Relaxed structures from a DFT study of a (100) superlattice of rutile TiO2 and SiO2; 2 and 1 cation planes in turn, stress-free

They can include metastable forms, forms that only their symmetry keeps from distorting, and reference structures, such as a clean host or a free molecule. Many lattices were held, and may come from another functional. Learned potentials proposed many of the starting structures, and made any amorphous part.

A crystal, started in the rutile structure (Ti2SiO6), relaxed in PBEsol with the lattice free:
{"group": "Pnnm", "cell": {"a": 4.474, "b": 13.472, "c": 2.849}, "sites": [["O", "4g", 0.1804, 0.7287, 0.5], ["O", "4g", 0.1867, 0.0601, 0.5], ["O", "4g", 0.2229, 0.4064, 0.5], ["Si", "2a", 0, 0, 0], ["Ti", "4g", 0.0011, 0.66, 0]]}

A crystal, started in the rutile structure (Ti2SiO6), relaxed in r2SCAN+rVV10 with the lattice free:
{"group": "Pnnm", "cell": {"a": 4.458, "b": 13.432, "c": 2.854}, "sites": [["O", "4g", 0.1806, 0.7287, 0.5], ["O", "4g", 0.1869, 0.0599, 0.5], ["O", "4g", 0.2241, 0.4067, 0.5], ["Si", "2a", 0, 0, 0], ["Ti", "4g", 0.0001, 0.66, 0]]}

A crystal, started in the rutile structure (Ti2SiO6), relaxed in LDA with the lattice free:
{"group": "Pnnm", "cell": {"a": 4.436, "b": 13.359, "c": 2.83}, "sites": [["O", "4g", 0.1838, 0.729, 0.5], ["O", "4g", 0.1867, 0.0603, 0.5], ["O", "4g", 0.2218, 0.4063, 0.5], ["Si", "2a", 0, 0, 0], ["Ti", "4g", 0.0011, 0.6605, 0]]}
